Relaxed structures from a DFT study of CHNH adsorbed on Cu(111)

They can include metastable forms and reference structures, such as a clean host or a free molecule. Learned potentials proposed many of the starting structures, and made any amorphous part.

A slab (CCu64H2N), relaxed in rev-vdW-DF2 with the first 32 atoms held:
68
Lattice="10.2041 0 0 -5.102 8.837 0 0 0 22.5" pbc="T T F"
Cu 1.276 0.736 6
Cu 3.826 0.736 6
Cu 6.378 0.736 6
Cu 8.929 0.736 6
Cu 0 2.946 6
Cu 2.551 2.946 6
Cu 5.102 2.946 6
Cu 7.653 2.946 6
Cu -1.276 5.155 6
Cu 1.275 5.155 6
Cu 3.826 5.155 6
Cu 6.378 5.155 6
Cu -2.551 7.364 6
Cu 0 7.364 6
Cu 2.551 7.364 6
Cu 5.102 7.364 6
Cu 0 0 8.083
Cu 2.551 0 8.083
Cu 5.102 0 8.083
Cu 7.653 0 8.083
Cu -1.276 2.209 8.083
Cu 1.275 2.209 8.083
Cu 3.826 2.209 8.083
Cu 6.378 2.209 8.083
Cu -2.551 4.418 8.083
Cu 0 4.418 8.083
Cu 2.551 4.418 8.083
Cu 5.102 4.418 8.083
Cu -3.827 6.628 8.083
Cu -1.276 6.628 8.083
Cu 1.276 6.628 8.083
Cu 3.826 6.628 8.083
Cu -0.026 1.487 10.14
Cu 5.067 1.496 10.146
Cu 7.622 1.493 10.148
Cu -1.307 3.703 10.14
Cu 6.342 3.703 10.144
Cu -2.579 5.909 10.141
Cu 2.522 5.905 10.146
Cu -3.848 8.113 10.131
Cu -1.304 8.113 10.138
Cu 1.244 8.121 10.144
Cu 3.799 8.113 10.148
Cu 2.517 1.509 10.173
Cu 1.256 3.704 10.175
Cu 3.774 3.71 10.19
Cu -0.01 5.898 10.172
Cu 5.058 5.906 10.163
Cu 1.215 0.715 12.194
Cu 3.805 0.724 12.198
Cu 6.336 0.765 12.214
Cu 8.88 0.762 12.212
Cu -0.085 2.944 12.172
Cu 5.082 2.963 12.189
Cu 7.607 2.973 12.216
Cu -1.309 5.175 12.205
Cu 6.357 5.18 12.203
Cu -2.579 7.377 12.208
Cu -0.039 7.388 12.215
Cu 2.507 7.434 12.191
Cu 5.09 7.418 12.194
Cu 2.472 2.843 12.292
Cu 1.248 5.208 12.265
Cu 3.828 5.278 12.266
C 2.831 4.991 13.919
N 2.318 3.789 14.02
H 2.814 5.638 14.813
H 1.898 3.511 14.918

A slab (CCu64H2N), relaxed in rev-vdW-DF2 with the first 32 atoms held:
68
Lattice="10.2041 0 0 -5.102 8.837 0 0 0 22.5" pbc="T T F"
Cu 1.276 0.736 6
Cu 3.826 0.736 6
Cu 6.378 0.736 6
Cu 8.929 0.736 6
Cu 0 2.946 6
Cu 2.551 2.946 6
Cu 5.102 2.946 6
Cu 7.653 2.946 6
Cu -1.276 5.155 6
Cu 1.275 5.155 6
Cu 3.826 5.155 6
Cu 6.378 5.155 6
Cu -2.551 7.364 6
Cu 0 7.364 6
Cu 2.551 7.364 6
Cu 5.102 7.364 6
Cu 0 0 8.083
Cu 2.551 0 8.083
Cu 5.102 0 8.083
Cu 7.653 0 8.083
Cu -1.276 2.209 8.083
Cu 1.275 2.209 8.083
Cu 3.826 2.209 8.083
Cu 6.378 2.209 8.083
Cu -2.551 4.418 8.083
Cu 0 4.418 8.083
Cu 2.551 4.418 8.083
Cu 5.102 4.418 8.083
Cu -3.827 6.628 8.083
Cu -1.276 6.628 8.083
Cu 1.276 6.628 8.083
Cu 3.826 6.628 8.083
Cu -0.026 1.493 10.148
Cu 5.067 1.487 10.136
Cu 7.625 1.494 10.149
Cu -1.297 3.703 10.143
Cu 6.351 3.701 10.141
Cu -2.585 5.909 10.139
Cu 2.52 5.906 10.144
Cu -3.858 8.114 10.138
Cu -1.315 8.113 10.132
Cu 1.245 8.111 10.144
Cu 3.798 8.12 10.149
Cu 2.516 1.512 10.175
Cu 1.266 3.709 10.196
Cu 3.782 3.703 10.175
Cu -0.015 5.898 10.16
Cu 5.053 5.899 10.171
Cu 1.217 0.723 12.197
Cu 3.808 0.716 12.19
Cu 6.348 0.758 12.211
Cu 8.89 0.766 12.218
Cu 5.11 2.946 12.168
Cu -0.057 2.958 12.188
Cu 7.622 2.972 12.217
Cu -1.327 5.179 12.203
Cu 6.337 5.172 12.202
Cu -2.599 7.375 12.206
Cu -0.065 7.415 12.199
Cu 2.521 7.433 12.194
Cu 5.066 7.389 12.213
Cu 2.544 2.843 12.307
Cu 3.78 5.22 12.258
Cu 1.198 5.274 12.273
C 2.248 5.028 13.905
N 2.713 3.805 14.021
H 2.302 5.686 14.789
H 3.122 3.525 14.924

A slab (CCu64H2N), relaxed in rev-vdW-DF2 with the first 32 atoms held:
68
Lattice="10.2041 0 0 -5.102 8.837 0 0 0 22.5" pbc="T T F"
Cu 1.276 0.736 6
Cu 3.826 0.736 6
Cu 6.378 0.736 6
Cu 8.929 0.736 6
Cu 0 2.946 6
Cu 2.551 2.946 6
Cu 5.102 2.946 6
Cu 7.653 2.946 6
Cu -1.276 5.155 6
Cu 1.275 5.155 6
Cu 3.826 5.155 6
Cu 6.378 5.155 6
Cu -2.551 7.364 6
Cu 0 7.364 6
Cu 2.551 7.364 6
Cu 5.102 7.364 6
Cu 0 0 8.083
Cu 2.551 0 8.083
Cu 5.102 0 8.083
Cu 7.653 0 8.083
Cu -1.276 2.209 8.083
Cu 1.275 2.209 8.083
Cu 3.826 2.209 8.083
Cu 6.378 2.209 8.083
Cu -2.551 4.418 8.083
Cu 0 4.418 8.083
Cu 2.551 4.418 8.083
Cu 5.102 4.418 8.083
Cu -3.827 6.628 8.083
Cu -1.276 6.628 8.083
Cu 1.276 6.628 8.083
Cu 3.826 6.628 8.083
Cu 5.076 1.493 10.148
Cu 7.623 1.492 10.146
Cu 6.348 3.703 10.137
Cu -2.581 5.905 10.143
Cu -0.023 5.91 10.14
Cu 5.064 5.906 10.141
Cu -3.862 8.116 10.134
Cu -1.313 8.116 10.135
Cu 3.799 8.121 10.139
Cu -0.026 1.515 10.168
Cu 2.522 1.502 10.158
Cu -1.286 3.699 10.162
Cu 1.257 3.704 10.184
Cu 3.773 3.688 10.184
Cu 2.499 5.908 10.172
Cu 1.247 8.12 10.15
Cu 1.228 0.708 12.17
Cu 3.816 0.729 12.194
Cu 6.355 0.769 12.219
Cu 8.891 0.764 12.204
Cu 5.096 2.965 12.203
Cu 7.611 2.973 12.207
Cu -1.346 5.196 12.195
Cu 3.798 5.197 12.191
Cu 6.333 5.18 12.209
Cu -2.592 7.384 12.204
Cu -0.049 7.429 12.192
Cu 2.522 7.421 12.204
Cu 5.061 7.382 12.211
Cu 2.584 2.888 12.293
Cu -0.065 2.981 12.273
Cu 1.205 5.277 12.268
C 0.843 4.264 13.886
N 1.551 3.152 13.969
H 1.487 2.603 14.839
H 0.254 4.56 14.771

A slab (CCu64H2N), relaxed in rev-vdW-DF2 with the first 32 atoms held:
68
Lattice="10.2041 0 0 -5.102 8.837 0 0 0 22.5" pbc="T T F"
Cu 1.276 0.736 6
Cu 3.826 0.736 6
Cu 6.378 0.736 6
Cu 8.929 0.736 6
Cu 0 2.946 6
Cu 2.551 2.946 6
Cu 5.102 2.946 6
Cu 7.653 2.946 6
Cu -1.276 5.155 6
Cu 1.275 5.155 6
Cu 3.826 5.155 6
Cu 6.378 5.155 6
Cu -2.551 7.364 6
Cu 0 7.364 6
Cu 2.551 7.364 6
Cu 5.102 7.364 6
Cu 0 0 8.083
Cu 2.551 0 8.083
Cu 5.102 0 8.083
Cu 7.653 0 8.083
Cu -1.276 2.209 8.083
Cu 1.275 2.209 8.083
Cu 3.826 2.209 8.083
Cu 6.378 2.209 8.083
Cu -2.551 4.418 8.083
Cu 0 4.418 8.083
Cu 2.551 4.418 8.083
Cu 5.102 4.418 8.083
Cu -3.827 6.628 8.083
Cu -1.276 6.628 8.083
Cu 1.276 6.628 8.083
Cu 3.826 6.628 8.083
Cu 2.514 1.491 10.142
Cu 5.069 1.496 10.135
Cu -1.307 3.697 10.148
Cu 1.246 3.698 10.14
Cu 3.795 3.706 10.137
Cu 6.345 3.697 10.14
Cu -2.585 5.906 10.149
Cu -0.034 5.905 10.149
Cu -3.858 8.115 10.138
Cu -1.306 8.125 10.135
Cu -0.039 1.477 10.158
Cu 7.64 1.471 10.167
Cu 2.516 5.93 10.182
Cu 5.073 5.934 10.172
Cu 1.256 8.108 10.163
Cu 3.789 8.105 10.184
Cu 1.269 0.784 12.195
Cu 3.782 0.764 12.204
Cu 6.299 0.786 12.172
Cu -0.04 2.968 12.207
Cu 2.516 2.971 12.209
Cu 5.06 2.973 12.211
Cu 7.611 2.964 12.204
Cu 1.211 5.145 12.201
Cu -1.319 5.161 12.215
Cu 3.789 5.153 12.188
Cu 6.351 5.162 12.207
Cu -2.555 7.377 12.197
Cu -0.083 7.378 12.195
Cu 8.924 0.774 12.269
Cu 2.401 7.352 12.302
Cu 5.155 7.388 12.265
C 4.442 8.181 13.9
N 3.143 8.002 14.015
H 4.99 8.56 14.78
H 2.699 8.245 14.912
